Relaxed structures from a DFT study of a vacancy of O next to interstitial H in GeO2 (P3121)

They can include metastable forms, forms that only their symmetry keeps from distorting, and reference structures, such as a clean host or a free molecule. Many lattices were held, and may come from another functional. Learned potentials proposed many of the starting structures, and made any amorphous part.

A supercell with the defect (42 Ge, 1 H and 83 O atoms, net moment 1 μB), relaxed in HSE06:
126
Lattice="-2.4936 4.3191 -11.3491 12.4682 -4.3191 0 -9.9746 -8.6383 0" pbc="T T T"
Ge -3.618 -6.254 -11.343
Ge -6.126 -1.899 -11.33
Ge 3.899 -1.882 -11.347
Ge -3.598 2.386 -11.337
Ge 1.363 2.359 -11.342
O 3.228 -0.333 -10.893
O -9.251 -4.746 -10.84
O -4.251 -4.718 -10.831
O 0.755 -4.749 -10.829
O -6.758 -0.371 -10.839
O -1.741 -0.414 -10.836
O 8.262 -0.391 -10.819
O -3.75 -7.327 -9.978
O 1.239 -7.33 -9.957
O -1.266 -3.018 -9.988
O -3.744 1.312 -9.975
O 1.228 1.31 -9.955
O -6.261 -2.981 -9.943
O 3.791 -2.836 -9.914
Ge 4.553 -4.4 -9.48
Ge -5.236 -4.306 -9.455
Ge -0.253 -4.328 -9.472
Ge -2.733 -0.002 -9.462
Ge 2.278 0.01 -9.475
Ge 7.237 -0.005 -9.461
Ge -10.218 -4.336 -9.442
O 6.217 -1.312 -8.97
O -6.262 -5.609 -8.935
O -1.276 -5.625 -8.939
O -3.755 -1.308 -8.948
O 1.284 -1.312 -8.932
O -1.286 3.012 -8.928
O -1.761 -8.228 -8.076
O -9.211 -3.89 -8.096
O -4.235 -3.904 -8.087
O 0.749 -3.916 -8.102
O 5.661 -3.95 -8.119
O -1.736 0.399 -8.088
O 3.279 0.404 -8.102
Ge 4.165 -6.673 -7.931
Ge -6.102 -6.689 -7.573
Ge -1.156 -6.689 -7.564
Ge -3.631 -2.361 -7.566
Ge 1.355 -2.376 -7.564
Ge 6.309 -2.429 -7.631
Ge -1.142 1.943 -7.558
O -4.457 -6.897 -7.058
O 7.954 -2.62 -7.075
O 0.485 -6.94 -7.036
O -1.992 -2.603 -7.04
O 0.502 1.719 -7.043
O 2.933 -2.792 -6.923
O -7.02 -2.885 -6.818
H 2.945 -4.815 -6.526
O 2.919 -5.786 -6.396
O 5.465 -1.729 -6.258
O 0.477 -10.369 -6.198
O -6.951 -6.089 -6.178
O -1.984 -6.024 -6.183
O -4.498 -1.703 -6.209
O 0.494 -1.698 -6.213
Ge -8.6 -6.277 -5.68
Ge -3.629 -6.256 -5.666
Ge 1.322 -6.23 -5.699
Ge 3.865 -1.987 -5.661
Ge 8.799 -1.961 -5.706
Ge -1.142 -1.93 -5.677
Ge 6.358 -6.334 -5.63
O -1.768 -9.054 -5.171
O 3.269 -9.054 -5.156
O 5.695 -4.782 -5.187
O 0.707 -4.7 -5.163
O 3.214 -0.453 -5.182
O -1.742 -0.383 -5.169
O -4.248 -4.725 -5.132
O -8.742 -7.34 -4.303
O -3.771 -7.331 -4.301
O 1.349 -7.275 -4.326
O -1.276 -2.983 -4.293
O 3.762 -3.032 -4.271
O 8.671 -3.019 -4.323
O 6.307 -7.274 -4.162
Ge -2.745 -8.638 -3.79
Ge 2.299 -8.628 -3.782
Ge -0.268 -4.293 -3.767
Ge 4.791 -4.34 -3.766
Ge 9.719 -4.302 -3.802
Ge 2.254 -0.008 -3.793
Ge -5.188 -4.317 -3.718
O 1.228 -9.892 -3.264
O -1.273 -5.615 -3.262
O 3.754 -5.634 -3.251
O 8.744 -5.643 -3.295
O 1.237 -1.312 -3.261
O 6.206 -1.301 -3.265
O -6.234 -5.609 -3.213
O -6.711 -8.236 -2.432
O -1.743 -8.219 -2.427
O 3.276 -8.231 -2.398
O -4.157 -3.922 -2.372
O 0.747 -3.903 -2.409
O 5.799 -3.917 -2.415
O 10.699 -3.867 -2.427
Ge 1.351 -10.976 -1.903
Ge -6.1 -6.71 -1.87
Ge -1.143 -6.682 -1.885
Ge 3.894 -6.693 -1.87
Ge 1.377 -2.371 -1.884
Ge 6.36 -2.359 -1.887
Ge -3.589 -2.35 -1.892
O 2.991 -11.244 -1.386
O 0.506 -6.917 -1.385
O -1.946 -2.57 -1.372
O 3.015 -2.628 -1.368
O 8.006 -2.57 -1.377
O -4.466 -6.946 -1.337
O 5.526 -6.921 -1.338
O 8.016 -5.945 -0.567
O -4.48 -10.351 -0.521
O 0.516 -10.325 -0.518
O -6.968 -6.091 -0.484
O -1.982 -6.038 -0.503
O 3.009 -6.042 -0.517
O 0.539 -1.708 -0.508
Ge 3.842 -10.616 -0.006
Ge 1.364 -6.27 -0.013
